Relaxed structures from a DFT study of Mg on Si's site at the 30° Shockley partial in Si (Fd-3m)

They can include metastable forms and reference structures, such as a clean host or a free molecule. Learned potentials proposed many of the starting structures, and made any amorphous part.

The defect in the dipole's cell (MgSi575), relaxed in r2SCAN:
576
Lattice="20.5541 -18.8822 0.9265 19.5229 18.8822 -0.7957 0 0 15.3992" pbc="T T T"
Si 11.986 6.639 -0.262
Si 11.995 9.016 -0.305
Si 27.566 9.83 -0.275
Si 25.377 6.683 -0.179
Si 25.359 9.03 -0.189
Si 14.233 9.802 -0.196
Si 14.26 12.169 -0.176
Si 16.551 3.529 -0.079
Si 23.223 3.535 -0.066
Si 16.5 5.885 -0.146
Si 23.17 5.887 -0.124
Si 18.724 6.666 -0.119
Si 18.706 9.023 -0.136
Si 20.928 9.808 -0.135
Si 20.938 12.165 -0.108
Si 16.5 12.949 -0.115
Si 23.156 12.953 -0.136
Si 23.192 15.309 -0.07
Si 21.017 2.741 -0.039
Si 16.557 15.309 -0.046
Si 18.797 16.105 -0.022
Si 12.381 -0.412 0.143
Si 18.923 -0.399 0.087
Si 25.535 -0.402 0.121
Si 14.554 0.386 0.073
Si 21.129 0.387 0.07
Si 19.055 -2.752 0.188
Si 12.424 -2.779 0.266
Si 25.759 -2.753 0.285
Si 28.091 -6.684 0.431
Si 10.289 -6.032 0.43
Si 10.285 -3.724 0.434
Si 8.048 -6.722 0.549
Si 30.348 -5.935 0.577
Si 30.37 -3.583 0.552
Si 5.876 -2.77 0.666
Si 32.607 -2.752 0.845
Si 5.95 -0.391 0.843
Si 3.785 0.41 0.932
Si 39.531 -0.407 1.05
Si 37.332 0.393 1.093
Si 4.059 2.763 1.158
Si 6.329 3.526 1.244
Si 32.787 -0.395 1.255
Si 6.373 5.889 1.323
Si 33.1 3.604 1.41
Si 33.125 5.943 1.462
Si 8.624 6.636 1.528
Si 30.893 2.857 1.617
Si 28.694 6.712 1.586
Si 28.687 9.053 1.616
Si 10.887 9.794 1.612
Si 9.185 -0.623 1.716
Si 10.95 2.691 1.685
Si 13.137 5.872 1.69
Si 26.489 5.92 1.742
Si 15.358 9.023 1.742
Si 24.249 9.808 1.745
Si 13.175 3.51 1.769
Si 26.524 3.573 1.793
Si 19.841 5.881 1.815
Si 15.368 6.662 1.765
Si 22.056 6.668 1.802
Si 22.035 9.021 1.787
Si 17.589 9.807 1.786
Si 17.607 12.166 1.812
Si 24.252 12.156 1.771
Si 19.836 12.953 1.826
Si 17.68 2.741 1.87
Si 24.335 2.749 1.865
Si 19.895 3.526 1.875
Si 19.886 15.311 1.895
Si 22.11 16.11 1.877
Si 15.601 -0.403 2.046
Si 22.226 -0.404 2.019
Si 28.786 -0.389 1.96
Si 11.248 0.365 2.041
Si 17.806 0.389 2.011
Si 24.408 0.393 2.005
Si 17.949 -16.12 2.077
Si 20.178 -15.323 2.066
Si 20.232 -12.965 2.144
Si 20.178 -3.54 2.125
Si 15.73 -2.756 2.132
Si 22.394 -2.757 2.137
Si 15.814 -12.161 2.192
Si 22.463 -12.182 2.166
Si 15.818 -9.811 2.222
Si 22.483 -9.823 2.2
Si 18.035 -9.029 2.19
Si 18.014 -6.676 2.182
Si 24.707 -6.684 2.236
Si 13.572 -5.906 2.24
Si 20.231 -5.894 2.177
Si 13.53 -3.553 2.192
Si 26.9 -3.538 2.248
Si 30.858 0.6 2.243
Si 11.386 -9.064 2.337
Si 24.716 -9.046 2.253
Si 26.939 -5.902 2.322
Si 9.17 -2.882 2.325
Si 29.124 -2.719 2.328
Si 29.201 -9.867 2.419
Si 11.376 -6.726 2.365
Si 31.471 -6.723 2.516
Si 6.941 -5.95 2.492
Si 6.96 -3.613 2.541
Si 33.707 -5.925 2.674
Si 33.757 -3.558 2.746
Si 7.253 0.365 2.694
Si 36.018 -2.782 2.818
Si 2.711 -0.404 2.847
Si 0.519 0.4 2.893
Si 36.277 -0.423 3.018
Si 34.109 0.378 3.092
Si 7.475 2.704 3.152
Si 34.191 2.759 3.281
Si 32.022 6.717 3.406
Si 9.746 3.426 3.542
Si 29.78 3.715 3.505
Si 9.752 5.816 3.487
Si 29.782 6.025 3.521
Si 11.992 6.627 3.595
Si 12.002 9.001 3.559
Si 27.578 9.819 3.567
Si 14.32 2.73 3.735
Si 27.643 2.766 3.7
Si 16.496 5.879 3.707
Si 23.175 5.89 3.727
Si 18.72 6.664 3.732
Si 25.381 6.696 3.671
Si 18.706 9.022 3.713
Si 25.362 9.042 3.662
Si 14.235 9.801 3.659
Si 20.928 9.81 3.715
Si 14.261 12.17 3.683
Si 20.944 12.167 3.74
Si 16.5 12.948 3.743
Si 23.164 12.959 3.71
Si 21.019 2.743 3.813
Si 16.545 3.522 3.775
Si 23.223 3.536 3.785
Si 16.555 15.307 3.816
Si 23.212 15.315 3.774
Si 18.791 16.105 3.836
Si 18.937 -0.398 3.941
Si 25.513 -0.403 3.945
Si 21.13 0.39 3.933
Si 27.686 0.393 3.862
Si 21.268 -16.116 3.984
Si 16.875 -15.317 4.027
Si 23.512 -15.322 4.016
Si 19.057 -2.752 4.039
Si 14.447 0.382 3.956
Si 16.912 -12.96 4.098
Si 23.572 -12.964 4.094
Si 19.132 -12.174 4.078
Si 19.143 -9.817 4.112
Si 21.367 -9.035 4.122
Si 21.35 -6.679 4.111
Si 16.903 -5.894 4.108
Si 23.576 -5.901 4.145
Si 16.851 -3.542 4.059
Si 23.524 -3.544 4.085
Si 12.419 -2.775 4.124
Si 25.744 -2.751 4.133
Si 12.231 -0.43 4.051
Si 25.815 -12.191 4.165
Si 12.506 -9.833 4.233
Si 25.842 -9.824 4.191
Si 14.712 -9.029 4.157
Si 14.693 -6.68 4.153
Si 28.084 -9.047 4.313
Si 28.094 -6.668 4.271
Si 10.245 -5.911 4.286
Si 10.227 -3.551 4.297
Si 30.343 -3.461 4.312
Si 8.045 -6.718 4.397
Si 30.335 -5.854 4.37
Si 5.916 -2.788 4.508
Si 6.126 -0.427 4.632
Si 32.631 -2.743 4.657
Si 3.917 0.393 4.737
Si 30.928 0.608 4.702
Si 39.497 -0.408 4.939
Si 32.984 -0.407 4.994
Si 37.309 0.396 4.992
Si 4.078 2.756 4.998
Si 6.342 3.518 5.077
Si 33.131 3.616 5.226
Si 6.383 5.886 5.164
Si 30.929 2.87 5.331
Si 33.137 5.953 5.305
Si 8.63 6.641 5.372
Si 10.877 9.834 5.444
Si 13.132 5.852 5.546
Si 28.687 6.743 5.476
Si 28.683 9.075 5.487
Si 10.922 2.676 5.55
Si 13.161 3.489 5.625
Si 26.536 3.557 5.622
Si 26.494 5.912 5.583
Si 15.363 6.653 5.617
Si 15.359 9.016 5.593
Si 22.034 9.022 5.636
Si 17.591 9.801 5.636
Si 24.245 9.816 5.593
Si 24.245 12.16 5.624
Si 28.99 -0.363 5.693
Si 17.684 2.743 5.72
Si 24.341 2.749 5.714
Si 19.898 3.529 5.726
Si 19.842 5.883 5.665
Si 22.057 6.669 5.65
Si 17.614 12.161 5.661
Si 19.842 12.953 5.675
Si 19.896 15.31 5.741
Si 22.122 16.11 5.72
Si 17.829 0.392 5.85
Si 17.952 -16.116 5.936
Si 20.179 -15.317 5.925
Si 15.634 -0.402 5.862
Si 22.242 -0.402 5.876
Si 24.434 0.394 5.86
Si 20.234 -12.96 5.996
Si 15.824 -12.152 6.037
Si 22.464 -12.173 6.019
Si 18.039 -9.024 6.042
Si 18.017 -6.672 6.036
Si 20.234 -5.891 6.031
Si 13.538 -3.554 6.043
Si 20.179 -3.536 5.978
Si 15.737 -2.755 5.977
Si 22.395 -2.754 5.991
Si 11.091 0.346 5.991
Si 15.823 -9.804 6.073
Si 22.487 -9.813 6.051
Si 24.722 -9.034 6.104
Si 24.718 -6.67 6.085
Si 13.579 -5.906 6.083
Si 26.922 -3.512 6.089
Si 11.387 -9.061 6.162
Si 11.38 -6.726 6.166
Si 26.954 -5.881 6.166
Si 29.16 -2.693 6.162
Si 29.202 -9.858 6.264
Si 31.448 -6.662 6.336
Si 6.935 -5.953 6.346
Si 9.144 -2.871 6.303
Si 6.942 -3.617 6.419
Si 33.695 -5.907 6.523
Si 33.737 -3.539 6.598
Si 7.087 0.394 6.647
Si 35.999 -2.771 6.67
Si 2.773 -0.403 6.65
Si 0.58 0.4 6.71
Si 36.181 -0.406 6.901
Si 9.139 -0.62 6.96
Si 33.989 0.423 6.979
Si 7.445 2.723 7.022
Si 34.164 2.787 7.134
Si 29.836 3.593 7.31
Si 9.744 5.825 7.339
Si 32.03 6.728 7.251
Si 9.73 3.438 7.397
Si 29.822 5.943 7.351
Si 11.985 6.638 7.436
Si 11.996 9.016 7.389
Si 27.564 9.838 7.42
Si 27.661 2.78 7.533
Si 25.373 6.698 7.504
Si 25.356 9.041 7.503
Si 14.234 9.803 7.502
Si 14.261 12.17 7.522
Si 27.841 0.428 7.603
Si 14.333 2.73 7.584
Si 16.551 3.529 7.625
Si 23.228 3.533 7.633
Si 16.5 5.885 7.557
Si 23.172 5.888 7.576
Si 18.724 6.667 7.583
Si 18.707 9.024 7.566
Si 20.929 9.81 7.566
Si 20.939 12.166 7.594
Si 16.502 12.949 7.584
Si 23.157 12.956 7.566
Si 23.192 15.31 7.632
Si 21.023 2.741 7.663
Si 16.56 15.309 7.654
Si 18.801 16.106 7.679
Si 21.285 -16.114 7.83
Si 12.378 -0.412 7.846
Si 18.935 -0.396 7.804
Si 25.639 -0.389 7.751
Si 14.55 0.385 7.779
Si 21.147 0.389 7.794
Si 16.864 -15.313 7.88
Si 23.525 -15.323 7.858
Si 16.911 -12.955 7.949
Si 23.579 -12.963 7.939
Si 19.133 -12.17 7.93
Si 16.851 -3.534 7.913
Si 23.543 -3.531 7.932
Si 19.062 -2.749 7.895
Si 25.822 -12.193 8.009
Si 19.149 -9.813 7.962
Si 25.846 -9.823 8.039
Si 14.711 -9.026 8.008
Si 21.373 -9.029 7.973
Si 14.688 -6.677 8.006
Si 21.362 -6.671 7.961
Si 16.9 -5.887 7.96
Si 23.589 -5.89 7.994
Si 12.424 -2.778 7.967
Si 25.769 -2.74 7.978
Si 12.496 -9.809 8.082
Si 28.094 -6.66 8.121
Si 10.289 -6.03 8.129
Si 10.285 -3.723 8.133
Si 28.086 -9.042 8.161
Si 8.047 -6.716 8.246
Si 30.33 -5.84 8.225
Si 30.333 -3.443 8.177
Si 5.877 -2.771 8.367
Si 32.609 -2.725 8.52
Si 5.947 -0.391 8.545
Si 3.782 0.411 8.636
Si 39.549 -0.408 8.758
Si 37.358 0.398 8.802
Si 32.881 -0.378 8.897
Si 4.06 2.764 8.859
Si 6.329 3.529 8.943
Si 6.374 5.893 9.022
Si 33.126 3.627 9.097
Si 33.141 5.964 9.157
Si 8.624 6.644 9.225
Si 30.903 2.946 9.262
Si 28.698 6.744 9.283
Si 28.687 9.076 9.316
Si 10.88 9.823 9.286
Si 9.182 -0.623 9.416
Si 10.948 2.691 9.384
Si 26.533 3.602 9.438
Si 13.136 5.873 9.388
Si 26.496 5.942 9.413
Si 15.357 9.026 9.442
Si 24.251 9.807 9.445
Si 13.173 3.511 9.468
Si 19.843 5.881 9.515
Si 15.366 6.664 9.465
Si 22.058 6.669 9.501
Si 22.037 9.021 9.487
Si 17.588 9.808 9.486
Si 17.606 12.168 9.513
Si 24.253 12.154 9.472
Si 19.835 12.954 9.528
Si 28.869 -0.357 9.575
Si 17.682 2.742 9.571
Si 24.359 2.753 9.56
Si 19.899 3.527 9.576
Si 19.885 15.311 9.598
Si 22.11 16.11 9.58
Si 15.601 -0.402 9.749
Si 22.325 -0.391 9.717
Si 11.243 0.366 9.741
Si 17.807 0.391 9.716
Si 24.554 0.403 9.7
Si 30.937 0.667 9.708
Si 17.96 -16.115 9.779
Si 20.186 -15.318 9.769
Si 20.238 -12.96 9.845
Si 20.201 -3.526 9.829
Si 15.731 -2.754 9.834
Si 22.426 -2.745 9.846
Si 22.468 -12.175 9.867
Si 15.828 -12.146 9.889
Si 15.828 -9.798 9.922
Si 22.49 -9.815 9.9
Si 18.045 -9.018 9.89
Si 18.026 -6.665 9.882
Si 24.72 -6.67 9.936
Si 13.575 -5.901 9.94
Si 20.246 -5.882 9.879
Si 13.531 -3.55 9.893
Si 26.924 -3.513 9.944
Si 11.39 -9.055 10.037
Si 24.723 -9.035 9.953
Si 26.953 -5.882 10.021
Si 9.169 -2.883 10.025
Si 29.144 -2.684 10.042
Si 29.201 -9.856 10.114
Si 11.378 -6.719 10.065
Si 31.457 -6.681 10.173
Si 6.942 -5.952 10.194
Si 6.96 -3.615 10.242
Si 33.701 -5.914 10.362
Si 33.746 -3.548 10.433
Si 7.251 0.366 10.394
Si 36.012 -2.779 10.512
Si 2.711 -0.404 10.555
Si 0.519 0.399 10.604
Si 36.285 -0.423 10.721
Si 34.114 0.378 10.793
Si 7.474 2.705 10.851
Si 34.187 2.76 10.977
Si 32.038 6.736 11.103
Si 9.745 3.429 11.24
Si 29.802 3.77 11.182
Si 9.751 5.82 11.184
Si 29.796 6.068 11.216
Si 11.994 9.019 11.242
Si 11.988 6.64 11.286
Si 27.581 9.817 11.275
Si 27.843 0.578 11.441
Si 14.319 2.732 11.434
Si 27.644 2.885 11.364
Si 16.495 5.881 11.405
Si 23.181 5.889 11.422
Si 18.72 6.665 11.431
Si 25.389 6.686 11.365
Si 18.705 9.023 11.413
Si 25.366 9.034 11.36
Si 14.23 9.808 11.355
Si 20.929 9.809 11.414
Si 14.251 12.178 11.378
Si 20.944 12.167 11.44
Si 16.493 12.951 11.441
Si 23.165 12.955 11.412
Si 21.03 2.744 11.508
Si 16.544 3.524 11.474
Si 23.236 3.535 11.48
Si 16.544 15.311 11.515
Si 23.213 15.312 11.475
Si 18.783 16.105 11.536
Si 18.965 -0.395 11.629
Si 21.171 0.391 11.614
Si 21.269 -16.115 11.688
Si 16.874 -15.315 11.725
Si 23.512 -15.322 11.718
Si 19.067 -2.748 11.738
Si 12.227 -0.43 11.749
Si 25.683 -0.365 11.689
Si 14.441 0.383 11.654
Si 16.914 -12.956 11.798
Si 23.572 -12.963 11.795
Si 19.135 -12.169 11.778
Si 19.15 -9.81 11.812
Si 21.376 -9.025 11.822
Si 21.367 -6.664 11.812
Si 16.91 -5.888 11.807
Si 23.598 -5.882 11.849
Si 16.857 -3.536 11.758
Si 23.573 -3.517 11.795
Si 12.418 -2.774 11.824
Si 25.816 -12.189 11.864
Si 12.515 -9.818 11.932
Si 25.844 -9.822 11.891
Si 14.72 -9.019 11.857
Si 14.699 -6.672 11.853
Si 25.816 -2.727 11.857
Si 28.084 -9.042 12.012
Si 28.098 -6.66 11.974
Si 10.246 -5.911 11.987
Si 10.226 -3.551 11.997
Si 30.345 -3.48 12.043
Si 8.046 -6.72 12.101
Si 30.343 -5.861 12.057
Si 30.958 0.687 12.078
Si 5.916 -2.79 12.209
Si 6.128 -0.429 12.333
Si 32.624 -2.759 12.354
Si 3.919 0.392 12.44
Si 39.481 -0.408 12.648
Si 32.921 -0.417 12.668
Si 37.284 0.394 12.707
Si 4.079 2.755 12.699
Si 6.343 3.518 12.777
Si 33.116 3.605 12.921
Si 6.383 5.885 12.863
Si 30.902 2.852 13.003
Si 33.129 5.946 13.006
Si 8.629 6.64 13.071
Si 10.878 9.828 13.141
Si 10.922 2.678 13.249
Si 13.128 5.862 13.241
Si 28.696 6.726 13.19
Si 28.688 9.063 13.195
Si 13.159 3.495 13.322
Si 26.536 3.564 13.338
Si 26.495 5.913 13.289
Si 15.361 6.656 13.314
Si 22.06 6.667 13.347
Si 15.355 9.019 13.289
Si 22.036 9.02 13.334
Si 17.588 9.803 13.334
Si 24.25 9.805 13.295
Si 24.248 12.152 13.325
Si 17.686 2.744 13.415
Si 24.344 2.753 13.415
Si 19.901 3.528 13.421
Si 19.844 5.882 13.361
Si 17.61 12.162 13.359
Si 19.839 12.952 13.373
Si 19.892 15.31 13.439
Si 22.119 16.109 13.419
Si 17.832 0.392 13.532
Si 17.942 -16.119 13.638
Si 20.172 -15.32 13.626
Si 15.636 -0.402 13.552
Si 22.268 -0.399 13.561
Mg 29.14 -0.411 13.591
Si 24.47 0.399 13.553
Si 20.229 -12.963 13.697
Si 15.82 -12.158 13.737
Si 22.46 -12.177 13.719
Si 18.039 -9.026 13.741
Si 18.018 -6.672 13.735
Si 20.237 -5.889 13.729
Si 13.537 -3.555 13.741
Si 20.187 -3.534 13.675
Si 15.736 -2.755 13.674
Si 22.407 -2.752 13.689
Si 11.091 0.347 13.69
Si 15.821 -9.807 13.772
Si 22.484 -9.818 13.75
Si 24.719 -9.042 13.804
Si 24.719 -6.68 13.789
Si 13.578 -5.907 13.782
Si 26.967 -3.523 13.824
Si 11.389 -9.063 13.864
Si 11.38 -6.727 13.867
Si 26.952 -5.891 13.877
Si 29.201 -9.859 13.963
Si 31.446 -6.674 14.038
Si 6.935 -5.955 14.048
Si 9.144 -2.872 14.003
Si 29.254 -2.896 14
Si 6.943 -3.619 14.12
Si 33.69 -5.91 14.225
Si 33.73 -3.541 14.304
Si 2.771 -0.404 14.35
Si 7.09 0.394 14.347
Si 35.987 -2.771 14.373
Si 0.576 0.397 14.411
Si 36.109 -0.402 14.603
Si 9.141 -0.62 14.66
Si 33.882 0.414 14.697
Si 7.446 2.723 14.721
Si 34.132 2.774 14.839
Si 29.824 3.506 15.043
Si 9.745 5.825 15.038
Si 32.019 6.709 14.955
Si 9.732 3.438 15.096
Si 29.823 5.881 15.061
Si 14.332 2.732 15.28
Si 27.618 2.77 15.273
Si 21.28 -16.117 15.529
Si 27.672 0.44 15.455
Si 16.841 -15.324 15.579
Si 23.522 -15.326 15.557
Si 23.575 -12.968 15.638
Si 19.123 -12.178 15.629
Si 16.846 -3.539 15.608
Si 23.536 -3.543 15.633
Si 16.899 -12.965 15.65
Si 25.818 -12.201 15.709
Si 19.142 -9.82 15.662
Si 25.841 -9.834 15.739
Si 14.704 -9.036 15.707
Si 21.366 -9.037 15.672
Si 14.683 -6.685 15.705
Si 21.354 -6.68 15.661
Si 16.895 -5.893 15.658
Si 23.58 -5.901 15.694
Si 12.489 -9.824 15.783
Si 28.081 -9.06 15.864
